Relaxed structures from a DFT study of N at the coincidence interface of Cu(111) with Ta-terminated trigonal Ta2N(0001)

They can include metastable forms and reference structures, such as a clean host or a free molecule. Learned potentials proposed many of the starting structures, and made any amorphous part.

A slab (Cu91N19Ta36), relaxed in r2SCAN with the first 31 atoms held:
146
Lattice="8.849 2.1896 0 -6.3207 6.5687 0 0 0 35.14" pbc="T T F"
N -0.431 1.711 12.709
N 2.533 2.427 12.674
N 5.499 3.151 12.709
N -2.539 3.864 12.709
N 0.419 4.607 12.664
N 3.376 5.342 12.664
N -4.642 6.074 12.674
N -1.684 6.795 12.674
N 1.262 7.536 12.664
Ta 1.276 1.212 13.966
Ta 4.213 1.922 13.966
Ta 7.211 2.633 14.022
Ta -0.839 3.453 14.022
Ta 2.1 4.133 13.972
Ta 5.005 4.83 14.022
Ta -2.961 5.592 13.966
Ta 0.01 6.317 13.972
Ta 2.946 7.035 13.972
Cu 0.289 0.513 16.234
Cu 1.651 2.758 16.191
Cu 4.101 3.126 16.234
Cu 0.535 4.931 16.152
Cu -4.488 5.143 16.191
Cu -1.862 5.087 16.234
Cu 3.038 5.28 16.152
Cu -3.371 7.288 16.15
Cu 1.484 7.273 16.152
Cu -0.956 7.393 16.191
Cu -0.789 2.671 16.403
Cu 6.509 2.981 16.403
Cu 5.657 5.264 16.403
N 7.188 2.567 5.367
Ta 0.002 0.066 6.38
Ta 5.86 1.516 6.38
Ta -2.113 2.197 6.406
Ta 2.947 0.731 6.507
Ta 0.857 2.944 6.548
Ta 3.764 3.663 6.548
Ta -4.217 4.396 6.494
Ta -1.275 5.124 6.493
Ta 1.69 5.808 6.558
N 1.257 7.561 7.731
N -0.44 1.687 7.754
N 2.532 2.409 7.802
N 5.497 3.156 7.755
N -2.53 3.893 7.771
N 0.388 4.628 7.799
N 3.394 5.372 7.799
N -4.625 6.063 7.79
N -1.69 6.789 7.79
Ta 1.265 1.2 9.045
Ta 4.216 1.93 9.045
Ta 7.165 2.657 9.02
Ta -0.847 3.396 9.045
Ta 2.105 4.136 9.03
Ta 5.061 4.859 9.045
Ta -2.948 5.577 9.053
Ta -0.008 6.318 9.054
Ta 2.954 7.053 9.054
Ta 0.839 2.905 11.397
Ta 3.797 3.634 11.399
Ta 6.743 4.367 11.417
Ta -1.267 5.095 11.409
Ta 1.686 5.826 11.39
Ta -6.318 6.565 11.403
Ta 4.639 6.554 11.407
Ta -3.371 7.29 11.395
Ta -0.423 8.024 11.403
Cu 2.962 2.169 18.297
Cu 7.943 2.166 18.34
Cu -0.801 4.316 18.34
Cu 1.741 4.351 18.256
Cu 4.237 4.426 18.34
Cu -2.118 6.549 18.298
Cu 0.381 6.516 18.256
Cu -4.634 6.568 18.298
Cu 2.936 6.61 18.258
Cu 0.467 2.124 18.39
Cu 5.412 2.165 18.389
Cu -3.347 4.43 18.391
Cu 6.743 4.366 18.468
Cu 1.685 5.82 20.333
Cu -0.831 1.433 20.441
Cu 1.703 1.435 20.413
Cu 4.2 1.429 20.412
Cu -2.105 3.647 20.441
Cu 0.439 3.631 20.393
Cu 2.953 3.628 20.373
Cu 5.464 3.626 20.44
Cu -3.375 5.84 20.414
Cu -0.847 5.819 20.374
Cu 4.204 5.837 20.393
Cu 0.413 7.995 20.392
Cu 2.949 8.015 20.374
Cu 0.421 5.089 22.44
Cu 2.942 5.083 22.439
Cu 1.686 7.268 22.439
Cu 0.426 0.698 22.473
Cu -0.841 2.897 22.477
Cu 1.685 2.895 22.461
Cu 4.203 2.891 22.474
Cu 6.74 2.888 22.477
Cu -4.639 5.085 22.461
Cu -2.108 5.093 22.475
Cu 5.471 5.086 22.477
Cu -3.374 7.274 22.486
Cu -0.846 7.272 22.462
Cu 0.417 2.162 24.532
Cu 2.942 2.166 24.538
Cu 5.471 2.165 24.533
Cu 8.003 2.158 24.526
Cu -3.375 4.355 24.532
Cu -0.844 4.357 24.525
Cu 1.679 4.355 24.516
Cu 4.204 4.355 24.526
Cu 6.737 4.353 24.534
Cu -4.639 6.54 24.538
Cu -2.11 6.546 24.538
Cu 0.418 6.544 24.516
Cu 2.944 6.541 24.516
Cu -0.85 1.424 26.585
Cu 1.678 1.425 26.592
Cu 4.206 1.428 26.592
Cu -2.112 3.618 26.585
Cu 0.414 3.616 26.583
Cu 2.939 3.617 26.586
Cu 5.467 3.618 26.586
Cu -3.377 5.805 26.592
Cu -0.847 5.807 26.585
Cu 1.678 5.806 26.578
Cu 4.205 5.807 26.584
Cu 0.414 7.995 26.583
Cu 2.943 7.993 26.586
Cu 0.413 0.692 28.629
Cu -0.85 2.883 28.626
Cu 1.677 2.883 28.628
Cu 4.205 2.885 28.629
Cu 6.734 2.884 28.625
Cu -4.642 5.072 28.629
Cu -2.112 5.074 28.629
Cu 0.415 5.073 28.625
Cu 2.942 5.074 28.626
Cu 5.47 5.074 28.626
Cu -3.378 7.262 28.634
Cu -0.849 7.263 28.628
Cu 1.678 7.262 28.625

A slab (Cu91N19Ta36), relaxed in r2SCAN with the first 31 atoms held:
146
Lattice="8.849 2.1896 0 -6.3207 6.5687 0 0 0 35.14" pbc="T T F"
N -0.431 1.711 12.709
N 2.533 2.427 12.674
N 5.499 3.151 12.709
N -2.539 3.864 12.709
N 0.419 4.607 12.664
N 3.376 5.342 12.664
N -4.642 6.074 12.674
N -1.684 6.795 12.674
N 1.262 7.536 12.664
Ta 1.276 1.212 13.966
Ta 4.213 1.922 13.966
Ta 7.211 2.633 14.022
Ta -0.839 3.453 14.022
Ta 2.1 4.133 13.972
Ta 5.005 4.83 14.022
Ta -2.961 5.592 13.966
Ta 0.01 6.317 13.972
Ta 2.946 7.035 13.972
Cu 0.289 0.513 16.234
Cu 1.651 2.758 16.191
Cu 4.101 3.126 16.234
Cu 0.535 4.931 16.152
Cu -4.488 5.143 16.191
Cu -1.862 5.087 16.234
Cu 3.038 5.28 16.152
Cu -3.371 7.288 16.15
Cu 1.484 7.273 16.152
Cu -0.956 7.393 16.191
Cu -0.789 2.671 16.403
Cu 6.509 2.981 16.403
Cu 5.657 5.264 16.403
N 2.527 2.426 5.289
Ta 2.934 0.78 6.38
Ta 0.899 2.892 6.38
Ta 3.749 3.597 6.38
Ta 6.743 4.362 6.518
Ta -1.26 5.105 6.522
Ta 1.682 5.84 6.523
Ta 4.627 6.562 6.523
Ta -0.414 8.019 6.517
Ta 2.52 8.745 6.516
N -0.404 1.71 7.775
N 2.528 2.423 7.835
N 5.454 3.159 7.775
N -2.527 3.88 7.776
N 0.428 4.585 7.775
N 3.377 5.315 7.775
N -4.619 6.094 7.774
N -1.711 6.812 7.774
N 1.263 7.535 7.783
Ta 7.164 2.661 9.046
Ta -0.845 3.396 9.035
Ta 5.059 4.858 9.035
Ta -2.95 5.583 9.031
Ta 0.003 6.317 9.044
Ta 2.945 7.047 9.044
Ta 1.253 1.197 9.064
Ta 4.228 1.932 9.065
Ta 2.105 4.139 9.067
Ta 0.837 2.906 11.405
Ta 3.798 3.636 11.407
Ta 6.743 4.367 11.418
Ta -1.269 5.098 11.398
Ta 1.685 5.832 11.392
Ta 4.638 6.556 11.397
Ta -3.371 7.286 11.398
Ta -0.419 8.022 11.4
Ta 2.527 8.751 11.401
Cu 2.963 2.175 18.297
Cu 7.944 2.172 18.34
Cu -0.799 4.322 18.339
Cu 1.742 4.356 18.256
Cu 4.238 4.432 18.339
Cu 0.382 6.522 18.256
Cu -4.633 6.575 18.297
Cu -2.117 6.555 18.297
Cu 2.937 6.616 18.256
Cu 0.468 2.13 18.39
Cu 5.412 2.17 18.389
Cu -3.345 4.436 18.389
Cu 6.744 4.372 18.468
Cu 1.687 5.831 20.332
Cu -0.829 1.443 20.44
Cu 1.705 1.446 20.413
Cu 4.201 1.44 20.412
Cu 0.441 3.642 20.392
Cu 2.955 3.639 20.372
Cu 5.466 3.637 20.44
Cu -2.102 3.658 20.439
Cu -3.373 5.85 20.412
Cu -0.844 5.829 20.373
Cu 4.207 5.847 20.391
Cu 0.415 8.005 20.392
Cu 2.951 8.025 20.373
Cu 0.424 5.104 22.439
Cu 2.945 5.097 22.439
Cu 1.689 7.282 22.438
Cu 0.429 0.712 22.472
Cu -0.838 2.911 22.476
Cu 1.688 2.909 22.461
Cu 4.206 2.906 22.473
Cu 6.743 2.902 22.476
Cu -4.636 5.099 22.46
Cu -2.105 5.108 22.473
Cu 5.474 5.1 22.476
Cu -3.371 7.288 22.485
Cu -0.843 7.286 22.461
Cu 0.421 2.18 24.531
Cu 2.945 2.183 24.537
Cu 5.474 2.182 24.532
Cu 8.006 2.176 24.525
Cu -3.371 4.373 24.531
Cu -0.841 4.375 24.524
Cu 1.682 4.373 24.515
Cu 4.207 4.373 24.525
Cu 6.741 4.371 24.533
Cu -4.635 6.558 24.537
Cu -2.106 6.564 24.536
Cu 0.422 6.562 24.515
Cu 2.948 6.559 24.515
Cu -0.846 1.444 26.584
Cu 1.682 1.446 26.591
Cu 4.21 1.448 26.591
Cu -2.108 3.638 26.584
Cu 0.419 3.637 26.581
Cu 2.943 3.638 26.584
Cu 5.472 3.639 26.585
Cu -3.373 5.826 26.591
Cu -0.843 5.828 26.584
Cu 1.682 5.827 26.577
Cu 4.209 5.827 26.583
Cu 0.418 8.015 26.582
Cu 2.947 8.013 26.585
Cu 0.417 0.714 28.628
Cu -0.846 2.905 28.625
Cu 1.681 2.905 28.627
Cu 4.21 2.907 28.628
Cu 6.738 2.905 28.625
Cu -4.638 5.094 28.628
Cu -2.108 5.095 28.628
Cu 0.42 5.095 28.623
Cu 2.946 5.095 28.624
Cu 5.475 5.096 28.625
Cu -3.374 7.284 28.632
Cu -0.844 7.285 28.626
Cu 1.683 7.284 28.624

A slab (Cu91N19Ta36), relaxed in r2SCAN with the first 31 atoms held:
146
Lattice="8.849 2.1896 0 -6.3207 6.5687 0 0 0 35.14" pbc="T T F"
N -0.431 1.711 12.709
N 2.533 2.427 12.674
N 5.499 3.151 12.709
N -2.539 3.864 12.709
N 0.419 4.607 12.664
N 3.376 5.342 12.664
N -4.642 6.074 12.674
N -1.684 6.795 12.674
N 1.262 7.536 12.664
Ta 1.276 1.212 13.966
Ta 4.213 1.922 13.966
Ta 7.211 2.633 14.022
Ta -0.839 3.453 14.022
Ta 2.1 4.133 13.972
Ta 5.005 4.83 14.022
Ta -2.961 5.592 13.966
Ta 0.01 6.317 13.972
Ta 2.946 7.035 13.972
Cu 0.289 0.513 16.234
Cu 1.651 2.758 16.191
Cu 4.101 3.126 16.234
Cu 0.535 4.931 16.152
Cu -4.488 5.143 16.191
Cu -1.862 5.087 16.234
Cu 3.038 5.28 16.152
Cu -3.371 7.288 16.15
Cu 1.484 7.273 16.152
Cu -0.956 7.393 16.191
Cu -0.789 2.671 16.403
Cu 6.509 2.981 16.403
Cu 5.657 5.264 16.403
Ta 0.84 2.911 6.503
Ta 3.793 3.641 6.503
Ta 6.741 4.37 6.499
Ta -1.266 5.099 6.502
Ta 1.684 5.83 6.508
Ta 4.635 6.559 6.503
Ta -3.372 7.29 6.502
Ta -0.422 8.021 6.502
Ta 2.526 8.751 6.502
N -0.424 1.693 7.779
N 2.528 2.422 7.778
N 5.479 3.154 7.779
N -2.528 3.88 7.779
N 0.419 4.61 7.78
N 3.374 5.342 7.78
N -4.636 6.072 7.779
N -1.687 6.802 7.778
N 1.263 7.534 7.78
Ta 1.264 1.207 9.039
Ta 4.214 1.936 9.039
Ta 7.162 2.666 9.043
Ta -0.843 3.395 9.043
Ta 2.108 4.126 9.041
Ta 5.057 4.856 9.043
Ta -2.95 5.585 9.039
Ta -0.001 6.314 9.041
Ta 2.949 7.046 9.041
Ta 0.838 2.905 11.396
Ta 3.797 3.634 11.398
Ta 6.743 4.368 11.417
Ta -1.27 5.096 11.397
Ta 1.686 5.828 11.387
Ta 4.641 6.555 11.397
Ta -3.371 7.287 11.389
Ta -0.422 8.023 11.397
Ta 2.531 8.753 11.397
Cu 2.959 2.17 18.298
Cu 7.94 2.167 18.339
Cu -0.804 4.317 18.342
Cu 1.738 4.351 18.254
Cu 4.234 4.428 18.339
Cu -2.12 6.549 18.297
Cu 0.378 6.517 18.256
Cu -4.635 6.569 18.295
Cu 2.934 6.611 18.256
Cu 0.463 2.124 18.389
Cu 5.408 2.166 18.387
Cu -3.349 4.429 18.392
Cu 6.741 4.368 18.469
Cu 1.682 5.82 20.33
Cu -0.838 1.433 20.443
Cu 1.697 1.436 20.412
Cu 4.195 1.429 20.411
Cu -2.108 3.647 20.447
Cu 0.436 3.631 20.391
Cu 2.95 3.63 20.373
Cu 5.458 3.627 20.438
Cu -3.379 5.841 20.411
Cu -0.85 5.818 20.377
Cu 4.201 5.838 20.396
Cu 0.407 7.996 20.388
Cu 2.946 8.016 20.37
Cu 0.419 5.088 22.438
Cu 2.937 5.084 22.441
Cu 1.68 7.269 22.429
Cu 0.42 0.7 22.474
Cu -0.843 2.898 22.48
Cu 1.681 2.896 22.46
Cu 4.197 2.891 22.472
Cu 6.731 2.886 22.477
Cu -4.644 5.09 22.46
Cu -2.114 5.096 22.476
Cu 5.465 5.084 22.48
Cu -3.379 7.276 22.483
Cu -0.852 7.272 22.462
Cu 0.417 2.162 24.536
Cu 2.935 2.164 24.541
Cu 5.459 2.163 24.537
Cu 7.994 2.155 24.52
Cu 4.194 4.348 24.528
Cu 6.73 4.348 24.53
Cu -3.385 4.357 24.528
Cu -0.847 4.359 24.521
Cu 1.677 4.35 24.52
Cu -4.644 6.544 24.543
Cu 0.415 6.542 24.509
Cu 2.937 6.543 24.51
Cu -2.12 6.551 24.54
Cu -0.847 1.426 26.572
Cu 1.678 1.429 26.614
Cu 4.191 1.436 26.613
Cu -2.119 3.618 26.556
Cu 0.412 3.615 26.592
Cu 2.929 3.609 26.605
Cu 5.454 3.614 26.597
Cu -3.385 5.813 26.6
Cu -0.862 5.816 26.57
Cu 1.668 5.804 26.568
Cu 4.195 5.797 26.568
Cu 0.405 7.998 26.574
Cu 2.939 7.993 26.576
Cu 0.382 0.673 28.618
Cu -0.877 2.893 28.604
Cu 6.751 2.894 28.605
Cu -4.657 5.043 28.607
Cu -2.122 5.053 28.606
Cu 0.383 5.093 28.603
Cu 2.926 5.103 28.612
Cu 5.479 5.084 28.604
Cu -0.831 7.256 28.615
Cu 1.668 7.262 28.614
Cu 1.591 2.933 28.724
Cu 4.272 2.928 28.726
Cu -3.392 7.172 28.73
N 2.929 2.153 29.676

A slab (Cu91N19Ta36), relaxed in r2SCAN with the first 31 atoms held:
146
Lattice="8.849 2.1896 0 -6.3207 6.5687 0 0 0 35.14" pbc="T T F"
N -0.431 1.711 12.709
N 2.533 2.427 12.674
N 5.499 3.151 12.709
N -2.539 3.864 12.709
N 0.419 4.607 12.664
N 3.376 5.342 12.664
N -4.642 6.074 12.674
N -1.684 6.795 12.674
N 1.262 7.536 12.664
Ta 1.276 1.212 13.966
Ta 4.213 1.922 13.966
Ta 7.211 2.633 14.022
Ta -0.839 3.453 14.022
Ta 2.1 4.133 13.972
Ta 5.005 4.83 14.022
Ta -2.961 5.592 13.966
Ta 0.01 6.317 13.972
Ta 2.946 7.035 13.972
Cu 0.289 0.513 16.234
Cu 1.651 2.758 16.191
Cu 4.101 3.126 16.234
Cu 0.535 4.931 16.152
Cu -4.488 5.143 16.191
Cu -1.862 5.087 16.234
Cu 3.038 5.28 16.152
Cu -3.371 7.288 16.15
Cu 1.484 7.273 16.152
Cu -0.956 7.393 16.191
Cu -0.789 2.671 16.403
Cu 6.509 2.981 16.403
Cu 5.657 5.264 16.403
Ta 0.84 2.911 6.503
Ta 3.792 3.641 6.503
Ta 6.74 4.371 6.499
Ta -1.266 5.099 6.502
Ta 1.684 5.83 6.508
Ta 4.635 6.559 6.503
Ta -3.373 7.29 6.502
Ta -0.422 8.021 6.502
Ta 2.526 8.751 6.502
N -0.425 1.693 7.779
N 2.527 2.422 7.778
N 5.479 3.155 7.779
N -2.529 3.88 7.779
N 0.419 4.61 7.78
N 3.373 5.342 7.779
N -4.636 6.073 7.778
N -1.687 6.802 7.778
N 1.262 7.535 7.78
Ta 1.263 1.207 9.039
Ta 4.213 1.936 9.039
Ta 7.162 2.666 9.043
Ta -0.843 3.395 9.042
Ta 2.107 4.126 9.041
Ta 5.056 4.856 9.043
Ta -2.951 5.585 9.039
Ta -0.001 6.314 9.042
Ta 2.948 7.046 9.041
Ta 0.838 2.905 11.396
Ta 3.797 3.634 11.397
Ta 6.742 4.368 11.417
Ta -1.27 5.097 11.397
Ta 1.685 5.828 11.387
Ta 4.64 6.555 11.396
Ta -3.371 7.287 11.389
Ta -0.422 8.023 11.396
Ta 2.53 8.753 11.397
Cu 2.961 2.17 18.295
Cu 7.942 2.167 18.339
Cu -0.802 4.317 18.339
Cu 1.74 4.352 18.255
Cu 4.237 4.428 18.339
Cu -2.118 6.549 18.298
Cu 0.381 6.517 18.258
Cu -4.634 6.569 18.297
Cu 2.935 6.611 18.254
Cu 0.466 2.124 18.388
Cu 5.41 2.165 18.387
Cu -3.348 4.429 18.391
Cu 6.741 4.367 18.468
Cu 1.685 5.822 20.333
Cu -0.833 1.432 20.438
Cu 1.702 1.435 20.412
Cu 4.197 1.431 20.41
Cu -2.104 3.648 20.441
Cu 0.438 3.631 20.391
Cu 2.951 3.63 20.371
Cu 5.461 3.627 20.439
Cu -3.376 5.841 20.412
Cu -0.848 5.819 20.374
Cu 4.203 5.839 20.392
Cu 0.41 7.997 20.392
Cu 2.948 8.016 20.372
Cu 0.422 5.089 22.435
Cu 2.942 5.085 22.436
Cu 1.686 7.272 22.435
Cu 0.425 0.702 22.473
Cu -0.84 2.896 22.479
Cu 1.683 2.894 22.461
Cu 4.199 2.892 22.476
Cu 6.738 2.891 22.475
Cu -4.638 5.09 22.463
Cu -2.109 5.093 22.471
Cu 5.471 5.088 22.472
Cu -3.377 7.276 22.485
Cu -0.85 7.272 22.458
Cu 0.42 2.162 24.542
Cu 2.939 2.161 24.546
Cu 5.468 2.161 24.527
Cu 8.002 2.162 24.521
Cu 6.734 4.349 24.531
Cu -3.373 4.356 24.529
Cu -0.841 4.357 24.519
Cu 1.681 4.352 24.509
Cu 4.201 4.358 24.522
Cu -4.643 6.542 24.547
Cu -2.115 6.545 24.531
Cu 0.417 6.543 24.509
Cu 2.941 6.545 24.511
Cu -0.845 1.415 26.589
Cu 1.676 1.427 26.619
Cu 4.2 1.423 26.601
Cu -2.105 3.612 26.57
Cu 0.421 3.618 26.59
Cu 2.927 3.619 26.588
Cu 5.457 3.617 26.571
Cu -3.372 5.818 26.595
Cu -0.849 5.811 26.568
Cu 1.676 5.806 26.561
Cu 4.207 5.819 26.568
Cu 0.415 7.997 26.567
Cu 2.938 8.002 26.595
Cu -0.876 2.888 28.613
Cu 4.219 2.906 28.618
Cu 6.697 2.871 28.6
Cu -4.634 5.051 28.616
Cu -2.083 5.051 28.602
Cu 0.42 5.096 28.605
Cu 2.946 5.114 28.599
Cu 5.469 5.076 28.607
Cu -0.836 7.249 28.61
Cu 1.655 7.259 28.605
Cu 0.319 0.65 28.739
Cu 1.682 2.989 28.735
Cu -3.292 7.205 28.744
N 1.677 1.426 29.661
